Relaxed structures: P63/mmc Ti2AlN(0001) on I4/mmm La2O2Te(101)

14 cells of Ti2AlN(0001) on 4 of La2O2Te(101), with [5-4-10] along [010]; the film is strained by +4.5% and +0.5% in the plane and −1.2% along its normal. The learned potential PET-MAD placed the film on the substrate, for up to three pairs of terminations. DFT then relaxed up to 6 Å on each side of the interface, with the rest of the substrate held and the rest of the film rigid, and the same atoms of each slab alone.

The interface (28 Al, 40 La, 28 N, 40 O, 20 Te and 56 Ti atoms), relaxed in r2SCAN+rVV10:
212
Lattice="-8.226 0 0 0 -13.7021 0 0 0 44.8" pbc="T T F"
La -4.113 -13.298 6.568
La 0 -13.298 6.568
La -6.17 -6.447 6.568
La -2.057 -6.447 6.568
O -6.17 -12.298 6.704
O -2.057 -12.298 6.704
O -4.113 -5.447 6.704
O 0 -5.447 6.704
Te -4.112 -8.894 7.627
Te 0.001 -8.894 7.627
Te -6.169 -2.043 7.627
Te -2.056 -2.043 7.627
O -4.113 -12.569 8.668
O 0 -12.569 8.668
O -6.169 -5.718 8.668
O -2.056 -5.718 8.668
La -6.169 -11.399 8.919
La -2.056 -11.399 8.919
La -4.113 -4.548 8.919
La 0 -4.548 8.919
La -6.17 -7.463 10.302
La -2.057 -7.463 10.302
La -4.113 -0.612 10.302
La 0 -0.612 10.302
O -6.17 -13.124 10.604
O -2.057 -13.124 10.604
O -4.113 -6.273 10.604
O 0 -6.273 10.604
Te -4.113 -9.998 11.576
Te 0 -9.998 11.576
Te -6.17 -3.147 11.576
Te -2.057 -3.147 11.576
O -6.17 -6.881 12.557
O -2.057 -6.881 12.557
O -4.113 -0.03 12.557
O 0 -0.03 12.557
La -6.17 -12.592 12.916
La -2.057 -12.592 12.916
La -4.113 -5.741 12.916
La 0 -5.741 12.916
La -6.17 -8.639 14.16
La -2.057 -8.639 14.16
La -4.113 -1.788 14.16
La 0 -1.788 14.16
O -4.113 -7.499 14.519
O 0 -7.499 14.519
O -6.17 -0.648 14.519
O -2.057 -0.648 14.519
Te -4.113 -11.233 15.499
Te 0 -11.233 15.499
Te -6.17 -4.382 15.499
Te -2.057 -4.382 15.499
O -6.17 -8.116 16.48
O -2.057 -8.116 16.48
O -4.113 -1.265 16.48
O 0 -1.265 16.48
La -4.113 -6.976 16.839
La 0 -6.976 16.839
La -6.17 -0.125 16.839
La -2.057 -0.125 16.839
La -6.17 -9.874 18.083
La -2.057 -9.874 18.083
La -4.113 -3.023 18.083
La 0 -3.023 18.083
O -4.113 -8.733 18.442
O 0 -8.733 18.442
O -6.17 -1.882 18.442
O -2.057 -1.882 18.442
Te -4.113 -12.468 19.423
Te 0 -12.468 19.423
Te -6.17 -5.617 19.423
Te -2.057 -5.617 19.423
O -6.179 -9.269 20.416
O -2.074 -9.327 20.357
O -8.218 -2.4 20.371
O -4.095 -2.554 20.451
La -0.04 -8.052 20.645
La -4.095 -8.056 20.652
La -6.19 -1.433 20.728
La -2.003 -1.436 20.724
La -2.116 -11.01 21.883
La -6.212 -10.921 22.027
O -0.044 -9.861 22.245
O -4.115 -9.832 22.303
La -4.071 -3.796 22.49
O -6.28 -2.951 22.582
O -1.871 -2.949 22.639
Te -2.06 -6.653 23.04
La -8.184 -4.044 23.119
O -4.088 -1.549 23.287
La -6.076 -1.155 24.395
La -2.111 -1.23 24.396
La -0.324 -8.973 24.48
La -4.234 -8.586 24.496
Te -0.053 -12.3 24.758
Te -4.263 -11.904 24.934
O -8.101 -2.527 24.91
O -6.409 -9.081 25.036
Te -5.686 -5.671 25.023
O -2.136 -9.49 25.985
Ti -8.075 -2.959 26.803
Ti -6.683 -8.939 27.017
Ti -6.257 -11.962 27.134
Ti -0.957 -10.849 27.198
Ti -3.765 -9.931 27.228
Ti -7.463 -6.015 27.175
Ti -2.103 -5.054 27.169
Ti -5.046 -3.989 27.189
Ti -0.336 -0.135 27.212
Ti -3.281 -12.954 27.282
Ti -1.558 -7.982 27.268
Ti -4.442 -7.001 27.296
Ti -2.711 -2.078 27.305
Ti -5.621 -1.148 27.356
N -5.628 -10.271 28.223
N -6.819 -4.373 28.21
N -5.049 -13.179 28.336
N -7.979 -12.211 28.304
N -2.669 -11.26 28.323
N -0.334 -9.274 28.314
N -6.238 -7.319 28.272
N -0.945 -6.32 28.31
N -3.874 -5.337 28.286
N -1.517 -3.414 28.271
N -7.419 -1.459 28.302
N -3.29 -8.31 28.383
N -4.463 -2.44 28.386
N -2.082 -0.478 28.39
Ti -4.468 -11.552 29.439
Ti -7.372 -10.573 29.4
Ti -5.064 -8.648 29.441
Ti -7.967 -7.646 29.416
Ti -5.645 -5.682 29.426
Ti -0.332 -4.679 29.381
Ti -6.273 -2.79 29.429
Ti -0.901 -1.801 29.429
Ti -6.814 -13.495 29.462
Ti -1.496 -12.531 29.46
Ti -2.113 -9.616 29.494
Ti -2.688 -6.653 29.462
Ti -3.298 -3.751 29.452
Ti -3.877 -0.8 29.508
Al -3.258 -12.854 31.664
Al -6.196 -11.876 31.664
Al -0.908 -10.897 31.664
Al -3.845 -9.918 31.664
Al -6.783 -8.939 31.664
Al -1.495 -7.961 31.664
Al -4.433 -6.982 31.664
Al -7.371 -6.003 31.664
Al -2.083 -5.025 31.664
Al -5.021 -4.046 31.664
Al -7.958 -3.067 31.664
Al -2.67 -2.088 31.664
Al -5.608 -1.11 31.664
Al -0.32 -0.131 31.664
Ti -6.796 -13.512 33.848
Ti -1.508 -12.533 33.848
Ti -4.446 -11.554 33.848
Ti -7.384 -10.576 33.848
Ti -2.096 -9.597 33.848
Ti -5.034 -8.618 33.848
Ti -7.971 -7.64 33.848
Ti -2.683 -6.661 33.848
Ti -5.621 -5.682 33.848
Ti -0.333 -4.703 33.848
Ti -3.271 -3.725 33.848
Ti -6.209 -2.746 33.848
Ti -0.921 -1.767 33.848
Ti -3.859 -0.789 33.848
N -5.034 -13.186 34.977
N -7.972 -12.208 34.977
N -2.683 -11.229 34.977
N -5.621 -10.25 34.977
N -0.333 -9.271 34.977
N -3.271 -8.293 34.977
N -6.209 -7.314 34.977
N -0.921 -6.335 34.977
N -3.859 -5.357 34.977
N -6.796 -4.378 34.977
N -1.508 -3.399 34.977
N -4.446 -2.42 34.977
N -7.384 -1.442 34.977
N -2.096 -0.463 34.977
Ti -3.271 -12.863 36.124
Ti -6.209 -11.884 36.124
Ti -0.921 -10.905 36.124
Ti -3.859 -9.926 36.124
Ti -6.797 -8.948 36.124
Ti -1.509 -7.969 36.124
Ti -4.447 -6.99 36.124
Ti -7.384 -6.012 36.124
Ti -2.096 -5.033 36.124
Ti -5.034 -4.054 36.124
Ti -7.972 -3.075 36.124
Ti -2.684 -2.097 36.124
Ti -5.622 -1.118 36.124
Ti -0.334 -0.139 36.124
Al -6.814 -13.527 38.333
Al -1.526 -12.548 38.333
Al -4.464 -11.57 38.333
Al -7.402 -10.591 38.333
Al -2.114 -9.612 38.333
Al -5.051 -8.633 38.333
Al -7.989 -7.655 38.333
Al -2.701 -6.676 38.333
Al -5.639 -5.697 38.333
Al -0.351 -4.719 38.333
Al -3.289 -3.74 38.333
Al -6.226 -2.761 38.333
Al -0.938 -1.783 38.333
Al -3.876 -0.804 38.333

The strained slab of P63/mmc Ti2AlN(0001) alone (28 Al, 28 N and 56 Ti atoms), relaxed in r2SCAN+rVV10:
112
Lattice="-8.226 0 0 0 -13.7021 0 0 0 25.6" pbc="T T F"
Ti -3.324 -12.962 7.222
Ti -6.263 -11.983 7.222
Ti -0.974 -11.004 7.222
Ti -3.912 -10.025 7.222
Ti -6.85 -9.047 7.222
Ti -1.562 -8.068 7.222
Ti -4.5 -7.089 7.222
Ti -7.437 -6.11 7.222
Ti -2.149 -5.132 7.222
Ti -5.087 -4.153 7.222
Ti -8.025 -3.175 7.222
Ti -2.737 -2.196 7.222
Ti -5.675 -1.217 7.222
Ti -0.387 -0.238 7.222
N -5.088 -13.29 8.319
N -8.026 -12.311 8.319
N -2.738 -11.332 8.319
N -5.676 -10.353 8.319
N -0.388 -9.375 8.319
N -3.326 -8.396 8.319
N -6.263 -7.417 8.319
N -0.975 -6.439 8.319
N -3.913 -5.46 8.319
N -6.851 -4.481 8.319
N -1.563 -3.502 8.319
N -4.501 -2.524 8.319
N -7.439 -1.545 8.319
N -2.151 -0.566 8.319
Ti -6.854 -13.617 9.459
Ti -1.566 -12.639 9.459
Ti -4.503 -11.66 9.459
Ti -7.441 -10.681 9.459
Ti -2.153 -9.703 9.459
Ti -5.091 -8.724 9.459
Ti -8.029 -7.745 9.459
Ti -2.741 -6.766 9.459
Ti -5.679 -5.788 9.459
Ti -0.39 -4.809 9.459
Ti -3.328 -3.83 9.459
Ti -6.266 -2.851 9.459
Ti -0.978 -1.873 9.459
Ti -3.916 -0.894 9.459
Al -3.302 -12.953 11.682
Al -6.24 -11.974 11.682
Al -0.952 -10.996 11.682
Al -3.89 -10.017 11.682
Al -6.828 -9.038 11.682
Al -1.54 -8.059 11.682
Al -4.477 -7.081 11.682
Al -7.415 -6.102 11.682
Al -2.127 -5.123 11.682
Al -5.065 -4.144 11.682
Al -8.003 -3.166 11.682
Al -2.715 -2.187 11.682
Al -5.652 -1.208 11.682
Al -0.364 -0.23 11.682
Ti -6.841 -13.611 13.867
Ti -1.552 -12.632 13.867
Ti -4.49 -11.653 13.867
Ti -7.428 -10.674 13.867
Ti -2.14 -9.696 13.867
Ti -5.078 -8.717 13.867
Ti -8.016 -7.738 13.867
Ti -2.728 -6.759 13.867
Ti -5.665 -5.781 13.867
Ti -0.377 -4.802 13.867
Ti -3.315 -3.823 13.867
Ti -6.253 -2.845 13.867
Ti -0.965 -1.866 13.867
Ti -3.903 -0.887 13.867
N -5.078 -13.285 14.995
N -8.016 -12.306 14.995
N -2.728 -11.328 14.995
N -5.666 -10.349 14.995
N -0.378 -9.37 14.995
N -3.315 -8.391 14.995
N -6.253 -7.413 14.995
N -0.965 -6.434 14.995
N -3.903 -5.455 14.995
N -6.841 -4.476 14.995
N -1.553 -3.498 14.995
N -4.49 -2.519 14.995
N -7.428 -1.54 14.995
N -2.14 -0.561 14.995
Ti -3.316 -12.961 16.142
Ti -6.253 -11.982 16.142
Ti -0.965 -11.004 16.142
Ti -3.903 -10.025 16.142
Ti -6.841 -9.046 16.142
Ti -1.553 -8.068 16.142
Ti -4.491 -7.089 16.142
Ti -7.429 -6.11 16.142
Ti -2.14 -5.131 16.142
Ti -5.078 -4.153 16.142
Ti -8.016 -3.174 16.142
Ti -2.728 -2.195 16.142
Ti -5.666 -1.216 16.142
Ti -0.378 -0.238 16.142
Al -6.858 -13.626 18.351
Al -1.57 -12.647 18.351
Al -4.508 -11.668 18.351
Al -7.446 -10.69 18.351
Al -2.158 -9.711 18.351
Al -5.096 -8.732 18.351
Al -8.034 -7.753 18.351
Al -2.745 -6.775 18.351
Al -5.683 -5.796 18.351
Al -0.395 -4.817 18.351
Al -3.333 -3.839 18.351
Al -6.271 -2.86 18.351
Al -0.983 -1.881 18.351
Al -3.921 -0.902 18.351

The interface (28 Al, 40 La, 28 N, 40 O, 20 Te and 56 Ti atoms), relaxed in r2SCAN+rVV10:
212
Lattice="-8.226 0 0 0 -13.7021 0 0 0 46.08" pbc="T T F"
La -4.113 -13.298 6.978
La 0 -13.298 6.978
La -6.17 -6.447 6.978
La -2.057 -6.447 6.978
O -6.17 -12.298 7.115
O -2.057 -12.298 7.115
O -4.113 -5.447 7.115
O 0 -5.447 7.115
Te -4.112 -8.894 8.038
Te 0.001 -8.894 8.038
Te -6.169 -2.043 8.038
Te -2.056 -2.043 8.038
O -4.113 -12.569 9.078
O 0 -12.569 9.078
O -6.169 -5.718 9.078
O -2.056 -5.718 9.078
La -6.169 -11.399 9.329
La -2.056 -11.399 9.329
La -4.113 -4.548 9.329
La 0 -4.548 9.329
La -6.17 -7.463 10.713
La -2.057 -7.463 10.713
La -4.113 -0.612 10.713
La 0 -0.612 10.713
O -6.17 -13.124 11.014
O -2.057 -13.124 11.014
O -4.113 -6.273 11.014
O 0 -6.273 11.014
Te -4.113 -9.998 11.987
Te 0 -9.998 11.987
Te -6.17 -3.147 11.987
Te -2.057 -3.147 11.987
O -6.17 -6.881 12.967
O -2.057 -6.881 12.967
O -4.113 -0.03 12.967
O 0 -0.03 12.967
La -6.17 -12.592 13.326
La -2.057 -12.592 13.326
La -4.113 -5.741 13.326
La 0 -5.741 13.326
La -6.17 -8.639 14.57
La -2.057 -8.639 14.57
La -4.113 -1.788 14.57
La 0 -1.788 14.57
O -4.113 -7.499 14.929
O 0 -7.499 14.929
O -6.17 -0.648 14.929
O -2.057 -0.648 14.929
Te -4.113 -11.233 15.91
Te 0 -11.233 15.91
Te -6.17 -4.382 15.91
Te -2.057 -4.382 15.91
O -6.17 -8.116 16.891
O -2.057 -8.116 16.891
O -4.113 -1.265 16.891
O 0 -1.265 16.891
La -4.113 -6.976 17.25
La 0 -6.976 17.25
La -6.17 -0.125 17.25
La -2.057 -0.125 17.25
La -6.17 -9.874 18.494
La -2.057 -9.874 18.494
La -4.113 -3.023 18.494
La 0 -3.023 18.494
O -4.113 -8.733 18.852
O 0 -8.733 18.852
O -6.17 -1.882 18.852
O -2.057 -1.882 18.852
Te -4.113 -12.468 19.833
Te 0 -12.468 19.833
Te -6.17 -5.617 19.833
Te -2.057 -5.617 19.833
O -6.173 -9.328 20.803
O -2.062 -9.333 20.797
O -8.224 -2.48 20.812
O -4.111 -2.485 20.811
La -4.115 -8.164 21.118
La -0.006 -8.166 21.122
La -6.166 -1.317 21.121
La -2.056 -1.317 21.124
La -6.176 -11.074 22.496
La -2.069 -11.08 22.496
La -8.224 -4.217 22.518
La -4.107 -4.216 22.529
O -4.114 -9.912 22.712
O -0.02 -9.919 22.713
O -6.158 -3.058 22.731
O -2.058 -3.054 22.738
Te -4.103 -13.557 23.821
Te -0.002 -13.534 23.838
Te -2.056 -6.73 23.788
Te -6.2 -6.699 23.85
O -6.178 -10.18 24.646
O -2.083 -10.213 24.706
O -8.219 -3.312 24.687
O -4.099 -3.315 24.732
La -4.123 -9.176 24.856
La -0.016 -9.199 24.862
La -6.169 -2.298 24.869
La -2.046 -2.294 24.882
Al -0.153 -12.953 27.948
Al -5.432 -11.867 28.027
Al -2.613 -10.925 28.006
Al -1.958 -7.997 28.04
Al -7.214 -7.084 28.013
Al -1.393 -5.084 28.023
Al -3.813 -3.156 28.018
Al -3.137 -0.241 28.007
Al -7.767 -10.067 28.114
Al -4.929 -9.062 28.127
Al -4.287 -6.118 28.056
Al -6.626 -4.104 28.07
Al -0.695 -2.161 28.094
Al -6.09 -1.212 28.113
Ti -6.676 -13.235 30.216
Ti -3.736 -12.27 30.218
Ti -0.815 -11.294 30.225
Ti -0.209 -8.352 30.248
Ti -2.558 -6.392 30.238
Ti -7.854 -5.414 30.21
Ti -4.912 -4.438 30.244
Ti -1.983 -3.453 30.238
Ti -4.32 -1.504 30.249
Ti -1.383 -0.519 30.23
Ti -6.087 -10.312 30.284
Ti -3.142 -9.326 30.259
Ti -5.5 -7.371 30.251
Ti -7.26 -2.485 30.285
N -4.917 -13.568 31.377
N -1.984 -12.596 31.374
N -7.277 -11.619 31.385
N -4.321 -10.642 31.397
N -1.386 -9.661 31.381
N -6.682 -8.675 31.399
N -3.738 -7.696 31.393
N -0.802 -6.718 31.38
N -6.096 -5.739 31.384
N -3.153 -4.762 31.384
N -0.224 -3.792 31.384
N -5.499 -2.808 31.4
N -2.561 -1.823 31.385
N -7.855 -0.841 31.386
Ti -0.224 -12.92 32.504
Ti -5.509 -11.948 32.51
Ti -2.572 -10.968 32.508
Ti -7.866 -9.988 32.513
Ti -4.919 -9.004 32.517
Ti -1.981 -8.027 32.51
Ti -7.275 -7.044 32.507
Ti -4.332 -6.067 32.51
Ti -1.395 -5.09 32.505
Ti -6.687 -4.117 32.512
Ti -3.745 -3.133 32.512
Ti -0.812 -2.153 32.512
Ti -6.096 -1.169 32.511
Ti -3.158 -0.194 32.503
Al -6.708 -13.225 34.717
Al -3.77 -12.246 34.717
Al -0.832 -11.267 34.717
Al -6.12 -10.288 34.717
Al -3.183 -9.31 34.717
Al -0.245 -8.331 34.717
Al -5.533 -7.352 34.717
Al -2.595 -6.374 34.717
Al -7.883 -5.395 34.717
Al -4.945 -4.416 34.717
Al -2.007 -3.437 34.717
Al -7.296 -2.459 34.717
Al -4.358 -1.48 34.717
Al -1.42 -0.501 34.717
Ti -0.236 -12.903 36.928
Ti -5.524 -11.924 36.928
Ti -2.586 -10.946 36.928
Ti -7.874 -9.967 36.928
Ti -4.936 -8.988 36.928
Ti -1.998 -8.009 36.928
Ti -7.287 -7.031 36.928
Ti -4.349 -6.052 36.928
Ti -1.411 -5.073 36.928
Ti -6.699 -4.095 36.928
Ti -3.761 -3.116 36.928
Ti -0.823 -2.137 36.928
Ti -6.111 -1.158 36.928
Ti -3.174 -0.18 36.928
N -4.934 -13.559 38.037
N -1.996 -12.581 38.037
N -7.285 -11.602 38.037
N -4.347 -10.623 38.037
N -1.409 -9.644 38.037
N -6.697 -8.666 38.037
N -3.759 -7.687 38.037
N -0.821 -6.708 38.037
N -6.109 -5.729 38.037
N -3.172 -4.751 38.037
N -0.234 -3.772 38.037
N -5.522 -2.793 38.037
N -2.584 -1.815 38.037
N -7.872 -0.836 38.037
Ti -6.697 -13.229 39.151
Ti -3.759 -12.25 39.151
Ti -0.822 -11.271 39.151
Ti -6.11 -10.293 39.151
Ti -3.172 -9.314 39.151
Ti -0.234 -8.335 39.151
Ti -5.522 -7.357 39.151
Ti -2.584 -6.378 39.151
Ti -7.872 -5.399 39.151
Ti -4.935 -4.42 39.151
Ti -1.997 -3.442 39.151
Ti -7.285 -2.463 39.151
Ti -4.347 -1.484 39.151
Ti -1.409 -0.505 39.151

The strained slab of P63/mmc Ti2AlN(0001) alone (28 Al, 28 N and 56 Ti atoms), relaxed in r2SCAN+rVV10:
112
Lattice="-8.226 0 0 0 -13.7021 0 0 0 25.6" pbc="T T F"
Al -0.193 -12.935 7.247
Al -5.481 -11.957 7.247
Al -2.543 -10.978 7.247
Al -7.831 -10 7.247
Al -4.893 -9.021 7.247
Al -1.956 -8.042 7.247
Al -7.243 -7.063 7.247
Al -4.306 -6.085 7.247
Al -1.368 -5.106 7.247
Al -6.656 -4.127 7.247
Al -3.718 -3.148 7.247
Al -0.78 -2.17 7.247
Al -6.069 -1.191 7.247
Al -3.131 -0.212 7.247
Ti -6.671 -13.249 9.438
Ti -3.733 -12.271 9.438
Ti -0.795 -11.292 9.438
Ti -6.083 -10.313 9.438
Ti -3.145 -9.334 9.438
Ti -0.207 -8.356 9.438
Ti -5.495 -7.377 9.438
Ti -2.558 -6.398 9.438
Ti -7.846 -5.42 9.438
Ti -4.908 -4.441 9.438
Ti -1.97 -3.462 9.438
Ti -7.258 -2.483 9.438
Ti -4.32 -1.505 9.438
Ti -1.383 -0.526 9.438
N -4.912 -13.575 10.588
N -1.974 -12.596 10.588
N -7.262 -11.618 10.588
N -4.324 -10.639 10.588
N -1.386 -9.66 10.588
N -6.675 -8.681 10.588
N -3.737 -7.703 10.588
N -0.799 -6.724 10.588
N -6.087 -5.745 10.588
N -3.149 -4.766 10.588
N -0.211 -3.788 10.588
N -5.499 -2.809 10.588
N -2.562 -1.83 10.588
N -7.85 -0.852 10.588
Ti -0.215 -12.923 11.712
Ti -5.504 -11.945 11.712
Ti -2.566 -10.966 11.712
Ti -7.854 -9.987 11.712
Ti -4.916 -9.008 11.712
Ti -1.978 -8.03 11.712
Ti -7.266 -7.051 11.712
Ti -4.328 -6.072 11.712
Ti -1.391 -5.093 11.712
Ti -6.679 -4.115 11.712
Ti -3.741 -3.136 11.712
Ti -0.803 -2.157 11.712
Ti -6.091 -1.178 11.712
Ti -3.153 -0.2 11.712
Al -6.696 -13.231 13.918
Al -3.759 -12.252 13.918
Al -0.821 -11.274 13.918
Al -6.109 -10.295 13.918
Al -3.171 -9.316 13.918
Al -0.233 -8.338 13.918
Al -5.521 -7.359 13.918
Al -2.583 -6.38 13.918
Al -7.872 -5.401 13.918
Al -4.934 -4.423 13.918
Al -1.996 -3.444 13.918
Al -7.284 -2.465 13.918
Al -4.346 -1.487 13.918
Al -1.408 -0.508 13.918
Ti -0.224 -12.91 16.129
Ti -5.512 -11.931 16.129
Ti -2.574 -10.952 16.129
Ti -7.862 -9.973 16.129
Ti -4.925 -8.995 16.129
Ti -1.987 -8.016 16.129
Ti -7.275 -7.037 16.129
Ti -4.337 -6.059 16.129
Ti -1.399 -5.08 16.129
Ti -6.687 -4.101 16.129
Ti -3.749 -3.122 16.129
Ti -0.811 -2.144 16.129
Ti -6.1 -1.165 16.129
Ti -3.162 -0.186 16.129
N -4.923 -13.566 17.238
N -1.985 -12.587 17.238
N -7.273 -11.608 17.238
N -4.335 -10.63 17.238
N -1.397 -9.651 17.238
N -6.685 -8.672 17.238
N -3.748 -7.694 17.238
N -0.81 -6.715 17.238
N -6.098 -5.736 17.238
N -3.16 -4.757 17.238
N -0.222 -3.779 17.238
N -5.51 -2.8 17.238
N -2.572 -1.821 17.238
N -7.861 -0.842 17.238
Ti -6.686 -13.235 18.352
Ti -3.748 -12.257 18.352
Ti -0.81 -11.278 18.352
Ti -6.098 -10.299 18.352
Ti -3.16 -9.321 18.352
Ti -0.222 -8.342 18.352
Ti -5.51 -7.363 18.352
Ti -2.573 -6.384 18.352
Ti -7.861 -5.406 18.352
Ti -4.923 -4.427 18.352
Ti -1.985 -3.448 18.352
Ti -7.273 -2.47 18.352
Ti -4.335 -1.491 18.352
Ti -1.397 -0.512 18.352
